Relaxed structures from a DFT study of SiMe2(NMe2)2 adsorbed on bare Ti(0001)

They can include metastable forms and reference structures, such as a clean host or a free molecule. Learned potentials proposed many of the starting structures, and made any amorphous part.

A slab (C6H18N2SiTi64, net moment 0.8 μB), relaxed in r2SCAN+rVV10 with the first 32 atoms held:
91
Lattice="11.7103 0 0 -5.8552 10.1414 0 0 0 28" pbc="T T F"
Ti 0 1.69 5
Ti 2.928 1.69 5
Ti 5.855 1.69 5
Ti 8.783 1.69 5
Ti -1.464 4.226 5
Ti 1.464 4.226 5
Ti 4.391 4.226 5
Ti 7.319 4.226 5
Ti -2.928 6.761 5
Ti 0 6.761 5
Ti 2.928 6.761 5
Ti 5.855 6.761 5
Ti -4.391 9.296 5
Ti -1.464 9.296 5
Ti 1.464 9.296 5
Ti 4.391 9.296 5
Ti 1.464 0.845 7.313
Ti 4.391 0.845 7.313
Ti 7.319 0.845 7.313
Ti 10.246 0.845 7.313
Ti 0 3.381 7.313
Ti 2.928 3.381 7.313
Ti 5.855 3.381 7.313
Ti 8.783 3.381 7.313
Ti -1.464 5.916 7.313
Ti 1.464 5.916 7.313
Ti 4.391 5.916 7.313
Ti 7.319 5.916 7.313
Ti -2.928 8.451 7.313
Ti 0 8.451 7.313
Ti 2.928 8.451 7.313
Ti 5.855 8.451 7.313
Ti 8.752 1.707 9.738
Ti 4.427 4.208 9.74
Ti 1.447 4.275 9.734
Ti -2.899 6.731 9.723
Ti 2.878 6.748 9.735
Ti -1.424 9.286 9.724
Ti 2.872 1.595 9.789
Ti 0.089 1.706 9.774
Ti 5.83 1.714 9.772
Ti -1.479 4.189 9.762
Ti 7.288 4.233 9.772
Ti 0.02 6.751 9.778
Ti 5.908 6.857 9.79
Ti 4.423 9.213 9.774
Ti -4.478 9.346 9.847
Ti 1.485 9.327 9.761
Ti 10.233 0.854 11.835
Ti 4.38 0.82 11.926
Ti 0.014 3.391 11.931
Ti 2.907 3.354 11.861
Ti 4.404 5.949 11.866
Ti 7.334 5.938 11.925
Ti 2.922 8.434 11.927
Ti -2.94 8.456 11.867
Ti 7.301 0.856 11.965
Ti 5.852 3.382 11.993
Ti 8.766 3.389 11.967
Ti -1.451 5.901 11.953
Ti 1.479 5.907 12.006
Ti 0.018 8.447 11.954
Ti 1.427 0.824 12.287
Ti 5.851 8.494 12.288
H -2.6 8.186 14.52
H 0.641 2.842 14.614
H 3.679 8.25 14.611
H 3.592 0.82 14.707
N 1.459 0.898 14.671
H 2.896 2.447 14.696
H 5.098 6.454 14.703
H 6.859 6.615 14.735
N 5.779 8.454 14.671
H 4.229 9.915 14.819
H -0.561 1.57 14.85
C 2.78 1.436 15.097
C 0.446 1.888 15.118
C 5.927 7.039 15.11
C 4.425 8.883 15.106
Si -4.622 9.425 15.429
C -3.028 8.472 15.486
H -2.273 9.057 16.016
H -3.181 7.553 16.058
H 2.86 1.49 16.193
H 0.504 2.059 16.2
H 5.903 6.952 16.207
H 4.298 8.769 16.19
C -5.109 9.716 17.217
H 11.53 0.133 17.348
H 1.538 0.12 17.735
H 6.487 8.759 17.733

A slab (C6H18N2SiTi64, net moment 9.7 μB), relaxed in r2SCAN+rVV10 with the first 32 atoms held:
91
Lattice="11.7103 0 0 -5.8552 10.1414 0 0 0 28" pbc="T T F"
Ti 0 1.69 5
Ti 2.928 1.69 5
Ti 5.855 1.69 5
Ti 8.783 1.69 5
Ti -1.464 4.226 5
Ti 1.464 4.226 5
Ti 4.391 4.226 5
Ti 7.319 4.226 5
Ti -2.928 6.761 5
Ti 0 6.761 5
Ti 2.928 6.761 5
Ti 5.855 6.761 5
Ti -4.391 9.296 5
Ti -1.464 9.296 5
Ti 1.464 9.296 5
Ti 4.391 9.296 5
Ti 1.464 0.845 7.313
Ti 4.391 0.845 7.313
Ti 7.319 0.845 7.313
Ti 10.246 0.845 7.313
Ti 0 3.381 7.313
Ti 2.928 3.381 7.313
Ti 5.855 3.381 7.313
Ti 8.783 3.381 7.313
Ti -1.464 5.916 7.313
Ti 1.464 5.916 7.313
Ti 4.391 5.916 7.313
Ti 7.319 5.916 7.313
Ti -2.928 8.451 7.313
Ti 0 8.451 7.313
Ti 2.928 8.451 7.313
Ti 5.855 8.451 7.313
Ti -1.365 4.28 9.649
Ti 5.852 1.671 9.672
Ti 4.388 4.199 9.712
Ti 7.299 4.21 9.693
Ti 5.908 6.685 9.709
Ti -0.002 6.805 9.735
Ti -4.394 9.348 9.742
Ti -1.5 9.255 9.731
Ti 4.382 9.319 9.734
Ti 8.802 1.625 9.807
Ti 2.864 1.704 9.787
Ti 1.483 4.275 9.776
Ti -2.979 6.694 9.814
Ti 2.962 6.856 9.808
Ti 1.422 9.321 9.823
Ti -0.051 1.726 9.901
Ti 8.922 3.495 11.796
Ti 5.839 8.311 11.827
Ti 4.412 0.835 11.896
Ti 5.868 3.322 11.931
Ti 2.951 3.447 11.91
Ti -1.426 5.915 11.939
Ti 4.401 5.882 11.902
Ti 1.469 6.016 11.948
Ti -2.983 8.422 11.931
Ti 7.223 0.944 12.026
Ti -0.047 3.475 12.013
Ti 7.301 5.77 12.03
Ti -0.079 8.457 11.962
Ti 1.453 0.776 12.092
Ti 2.899 8.625 12.09
Ti 10.266 0.771 12.245
H 4.521 9.068 12.909
H 5.713 1.651 13.005
H 1.519 2.417 13.328
C 7.539 3.321 13.427
H 8.192 4.34 13.44
C 8.525 0.382 13.804
N 0.147 0.796 13.777
H 7.426 0.309 14.015
Si 9.045 2.208 14.009
C 0.735 2.052 14.123
H 0.016 2.894 14.212
H 6.876 3.415 14.294
H 5.724 9.019 14.613
H 3.101 9.863 14.562
C -5.664 10.014 14.92
H 1.343 2.041 15.033
H -1.43 4.45 15.119
H -4.647 9.934 15.324
N 9.518 2.559 15.639
H 11.237 0.224 15.719
C -1.814 3.917 15.993
H 9.046 4.492 16.388
H 8.72 0.816 16.502
C 8.995 1.832 16.78
H -1.032 3.908 16.763
H 8.105 2.32 17.206
H 9.75 1.777 17.574

A slab (C6H18N2SiTi64, net moment 10.1 μB), relaxed in rev-vdW-DF2 with the first 32 atoms held:
91
Lattice="11.6682 0 0 -5.8341 10.1049 0 0 0 27.8992" pbc="T T F"
Ti 0 1.684 4.982
Ti 2.917 1.684 4.982
Ti 5.834 1.684 4.982
Ti 8.751 1.684 4.982
Ti -1.459 4.211 4.982
Ti 1.459 4.211 4.982
Ti 4.375 4.211 4.982
Ti 7.293 4.211 4.982
Ti -2.917 6.737 4.982
Ti 0 6.737 4.982
Ti 2.917 6.737 4.982
Ti 5.834 6.737 4.982
Ti -4.375 9.262 4.982
Ti -1.459 9.262 4.982
Ti 1.459 9.262 4.982
Ti 4.375 9.262 4.982
Ti 1.459 0.842 7.287
Ti 4.375 0.842 7.287
Ti 7.293 0.842 7.287
Ti 10.209 0.842 7.287
Ti 0 3.369 7.287
Ti 2.918 3.369 7.287
Ti 5.834 3.369 7.287
Ti 8.751 3.369 7.287
Ti -1.459 5.895 7.287
Ti 1.459 5.895 7.287
Ti 4.375 5.895 7.287
Ti 7.293 5.895 7.287
Ti -2.917 8.421 7.287
Ti 0 8.421 7.287
Ti 2.918 8.421 7.287
Ti 5.834 8.421 7.287
Ti 0.083 1.718 9.647
Ti 4.444 4.173 9.639
Ti 1.428 4.283 9.633
Ti -2.892 6.702 9.639
Ti 2.838 6.723 9.632
Ti 4.386 9.174 9.648
Ti -1.418 9.257 9.641
Ti 2.828 1.571 9.702
Ti 5.801 1.724 9.68
Ti 8.727 1.695 9.686
Ti -1.485 4.179 9.694
Ti 7.244 4.216 9.681
Ti -0.001 6.737 9.705
Ti 5.887 6.868 9.7
Ti 1.465 9.301 9.69
Ti -4.505 9.336 9.755
Ti 10.312 0.786 11.716
Ti 2.895 3.36 11.707
Ti 4.37 5.921 11.708
Ti 4.329 0.811 11.79
Ti 0.078 3.32 11.785
Ti -1.456 5.891 11.848
Ti 7.297 5.948 11.789
Ti 0.001 8.418 11.85
Ti 2.986 8.379 11.778
Ti -2.993 8.459 11.76
Ti 7.266 0.86 11.86
Ti 5.84 3.365 11.895
Ti 8.724 3.377 11.862
Ti 1.475 5.885 11.9
Ti 1.423 0.764 12.375
Ti 5.867 8.489 12.37
H -2.523 8.143 14.511
H 2.976 2.396 14.649
H 0.699 2.832 14.627
H 3.647 8.221 14.598
H 3.643 0.745 14.672
N 1.498 0.864 14.672
H 5.052 6.387 14.654
H 6.828 6.524 14.689
N 5.764 8.392 14.664
H 4.227 9.883 14.835
H -0.522 1.567 14.876
C 2.844 1.387 15.069
C 0.499 1.874 15.136
C 5.895 6.957 15.075
C 4.408 8.836 15.108
Si -4.563 9.339 15.44
C -2.97 8.371 15.492
H -3.138 7.416 16.013
H -2.225 8.932 16.078
H 2.938 1.454 16.171
H 0.577 2.038 16.226
H 5.867 6.855 16.179
H 4.285 8.703 16.199
C -5.056 9.632 17.235
H 11.515 0.093 17.37
H 1.581 0.072 17.756
H 6.496 8.667 17.751

A slab (C6H18N2SiTi64, net moment 3.3 μB), relaxed in vdW-DF2 with the first 32 atoms held:
91
Lattice="11.8977 0 0 -5.9488 10.3037 0 0 0 28.448" pbc="T T F"
Ti 0 1.717 5.08
Ti 2.975 1.717 5.08
Ti 5.949 1.717 5.08
Ti 8.924 1.717 5.08
Ti -1.487 4.294 5.08
Ti 1.487 4.294 5.08
Ti 4.461 4.294 5.08
Ti 7.436 4.294 5.08
Ti -2.975 6.869 5.08
Ti 0 6.869 5.08
Ti 2.975 6.869 5.08
Ti 5.949 6.869 5.08
Ti -4.461 9.445 5.08
Ti -1.487 9.445 5.08
Ti 1.487 9.445 5.08
Ti 4.461 9.445 5.08
Ti 1.487 0.859 7.43
Ti 4.461 0.859 7.43
Ti 7.436 0.859 7.43
Ti 10.41 0.859 7.43
Ti 0 3.435 7.43
Ti 2.975 3.435 7.43
Ti 5.949 3.435 7.43
Ti 8.924 3.435 7.43
Ti -1.487 6.011 7.43
Ti 1.487 6.011 7.43
Ti 4.461 6.011 7.43
Ti 7.436 6.011 7.43
Ti -2.975 8.586 7.43
Ti 0 8.586 7.43
Ti 2.975 8.586 7.43
Ti 5.949 8.586 7.43
Ti 0.079 1.747 9.835
Ti 4.528 4.256 9.834
Ti 1.463 4.36 9.818
Ti -2.95 6.836 9.827
Ti 2.904 6.856 9.818
Ti -1.447 9.44 9.826
Ti 4.476 9.362 9.835
Ti 2.886 1.608 9.895
Ti 8.906 1.727 9.877
Ti 5.922 1.754 9.867
Ti -1.512 4.268 9.881
Ti 7.391 4.296 9.868
Ti -0.002 6.87 9.891
Ti 5.999 7 9.895
Ti 1.496 9.478 9.881
Ti -4.591 9.52 9.953
Ti 2.947 3.424 11.95
Ti 4.418 0.825 12.021
Ti 10.525 0.792 11.956
Ti 0.08 3.387 12.009
Ti 4.456 6.039 11.95
Ti 7.442 6.063 12.02
Ti 3.056 8.541 12.008
Ti -3.045 8.626 11.988
Ti 7.413 0.875 12.09
Ti 5.961 3.427 12.121
Ti 8.897 3.445 12.09
Ti -1.487 6.01 12.079
Ti 1.502 6.002 12.115
Ti -0.001 8.585 12.08
Ti 1.45 0.789 12.642
Ti 5.991 8.652 12.642
H -2.625 8.387 14.918
H 2.898 2.486 15.042
H 0.585 2.826 14.986
H 5.262 6.541 15.039
H 3.8 8.365 14.989
N 1.479 0.888 15.073
H 3.636 0.883 15.105
H 7.018 6.714 15.102
N 5.924 8.573 15.073
H -0.575 1.526 15.246
H 4.336 10.023 15.252
C 2.814 1.491 15.478
C 0.418 1.882 15.508
C 6.079 7.116 15.476
C 4.531 8.985 15.511
C -3.03 8.624 15.904
Si -4.66 9.56 15.876
H -3.156 7.684 16.448
H -2.279 9.209 16.441
H 2.892 1.584 16.571
H 0.471 2.069 16.587
H 6.038 6.999 16.568
H 4.399 8.842 16.59
C -5.153 9.842 17.689
H 11.755 0.079 17.822
H 1.58 0.101 18.204
H 6.651 8.881 18.202

A slab (C6H18N2SiTi64, net moment 9.6 μB), relaxed in rev-vdW-DF2 with the first 32 atoms held:
91
Lattice="11.6682 0 0 -5.8341 10.1049 0 0 0 27.8992" pbc="T T F"
Ti 0 1.684 4.982
Ti 2.917 1.684 4.982
Ti 5.834 1.684 4.982
Ti 8.751 1.684 4.982
Ti -1.459 4.211 4.982
Ti 1.459 4.211 4.982
Ti 4.375 4.211 4.982
Ti 7.293 4.211 4.982
Ti -2.917 6.737 4.982
Ti 0 6.737 4.982
Ti 2.917 6.737 4.982
Ti 5.834 6.737 4.982
Ti -4.375 9.262 4.982
Ti -1.459 9.262 4.982
Ti 1.459 9.262 4.982
Ti 4.375 9.262 4.982
Ti 1.459 0.842 7.287
Ti 4.375 0.842 7.287
Ti 7.293 0.842 7.287
Ti 10.209 0.842 7.287
Ti 0 3.369 7.287
Ti 2.918 3.369 7.287
Ti 5.834 3.369 7.287
Ti 8.751 3.369 7.287
Ti -1.459 5.895 7.287
Ti 1.459 5.895 7.287
Ti 4.375 5.895 7.287
Ti 7.293 5.895 7.287
Ti -2.917 8.421 7.287
Ti 0 8.421 7.287
Ti 2.918 8.421 7.287
Ti 5.834 8.421 7.287
Ti 5.835 1.663 9.6
Ti 4.327 4.184 9.627
Ti 7.274 4.211 9.627
Ti -1.384 4.293 9.559
Ti 5.846 6.628 9.605
Ti 0.011 6.795 9.634
Ti 2.849 1.717 9.664
Ti 8.774 1.655 9.743
Ti 1.498 4.271 9.652
Ti 2.968 6.867 9.716
Ti -1.513 9.186 9.679
Ti -4.379 9.323 9.661
Ti 1.407 9.29 9.703
Ti 4.345 9.345 9.678
Ti -3.033 6.699 9.752
Ti -0.033 1.76 9.86
Ti 8.89 3.512 11.738
Ti 5.792 8.272 11.695
Ti 4.378 0.847 11.783
Ti 5.825 3.314 11.834
Ti 2.877 3.366 11.806
Ti 4.361 5.83 11.81
Ti -1.432 5.955 11.798
Ti 1.462 5.996 11.817
Ti 7.207 0.917 11.931
Ti -0.039 3.565 11.884
Ti -2.993 8.403 11.869
Ti -0.042 8.44 11.866
Ti 1.498 0.768 11.987
Ti 7.192 5.762 11.956
Ti 2.9 8.602 11.963
Ti 10.268 0.806 12.178
H 4.51 9.045 12.812
H 5.697 1.637 12.903
C 7.506 3.35 13.366
H 8.129 4.37 13.419
H 1.908 2.134 13.469
C 8.504 0.385 13.712
N 0.188 0.809 13.685
H 7.391 0.32 13.914
Si 9.034 2.216 13.941
H 0.283 2.961 13.948
C 0.878 2.016 14.044
H 6.817 3.393 14.227
H 5.695 8.966 14.473
H 3.087 9.808 14.471
C -5.6 9.945 14.802
H -1.243 4.377 15.049
H 1.254 2.023 15.082
H -4.568 9.811 15.172
H 11.271 0.197 15.638
N 9.512 2.546 15.581
C -1.663 3.871 15.933
H -2.465 4.519 16.341
H 8.58 0.852 16.43
C 8.93 1.852 16.719
H -0.871 3.797 16.701
H 8.069 2.406 17.147
H 9.679 1.735 17.523

A slab (C6H18N2SiTi64, net moment 2.6 μB), relaxed in vdW-DF2 with the first 32 atoms held:
91
Lattice="11.8977 0 0 -5.9488 10.3037 0 0 0 28.448" pbc="T T F"
Ti 0 1.717 5.08
Ti 2.975 1.717 5.08
Ti 5.949 1.717 5.08
Ti 8.924 1.717 5.08
Ti -1.487 4.294 5.08
Ti 1.487 4.294 5.08
Ti 4.461 4.294 5.08
Ti 7.436 4.294 5.08
Ti -2.975 6.869 5.08
Ti 0 6.869 5.08
Ti 2.975 6.869 5.08
Ti 5.949 6.869 5.08
Ti -4.461 9.445 5.08
Ti -1.487 9.445 5.08
Ti 1.487 9.445 5.08
Ti 4.461 9.445 5.08
Ti 1.487 0.859 7.43
Ti 4.461 0.859 7.43
Ti 7.436 0.859 7.43
Ti 10.41 0.859 7.43
Ti 0 3.435 7.43
Ti 2.975 3.435 7.43
Ti 5.949 3.435 7.43
Ti 8.924 3.435 7.43
Ti -1.487 6.011 7.43
Ti 1.487 6.011 7.43
Ti 4.461 6.011 7.43
Ti 7.436 6.011 7.43
Ti -2.975 8.586 7.43
Ti 0 8.586 7.43
Ti 2.975 8.586 7.43
Ti 5.949 8.586 7.43
Ti -1.374 4.367 9.726
Ti 6.039 1.733 9.842
Ti 4.431 4.186 9.822
Ti 7.296 4.381 9.783
Ti 3.014 6.818 9.84
Ti 5.949 6.881 9.806
Ti 0.064 6.955 9.814
Ti 1.402 9.484 9.834
Ti 2.932 1.698 9.871
Ti 1.47 4.229 9.872
Ti -3.075 6.801 9.923
Ti -1.493 9.363 9.876
Ti -4.479 9.46 9.852
Ti 4.488 9.535 9.885
Ti 8.935 1.606 10.002
Ti -0.119 1.747 10.074
Ti 8.947 3.671 11.829
Ti 4.533 0.849 12.05
Ti 2.961 3.419 12.033
Ti 4.52 5.884 11.999
Ti 1.466 5.995 12.037
Ti -1.434 6.064 11.968
Ti 5.907 8.483 12.027
Ti 2.972 8.619 11.969
Ti 6.004 3.384 12.136
Ti -3.014 8.583 12.055
Ti 0.013 8.566 12.128
Ti 1.513 0.777 12.205
Ti -0.205 3.532 12.168
Ti 7.459 0.721 12.291
Ti 7.314 5.903 12.259
Ti 10.325 0.863 12.712
H 4.424 9.214 13.064
H 5.919 1.671 13.169
C 7.704 4.04 13.775
N 0.322 0.702 14.016
H 0.948 2.779 14.158
C 8.793 1.247 14.294
Si 9.356 3.067 14.3
H 6.888 3.468 14.258
H 7.76 4.984 14.351
H 6.039 8.917 14.519
H 7.746 1.166 14.621
C 0.825 1.885 14.794
H 9.365 0.548 14.927
C -5.604 9.868 14.991
H -0.767 5.203 15.092
H 1.81 1.683 15.235
H -4.61 9.76 15.443
H 0.127 2.165 15.591
H 5.567 10.033 15.801
N -1.899 3.581 15.851
C -1.227 4.878 16.028
H -1.923 5.667 16.355
H -0.437 4.798 16.786
H 8.967 2.1 16.96
C 9.426 3.077 17.113
H 8.661 3.758 17.517
H -1.685 2.973 17.87
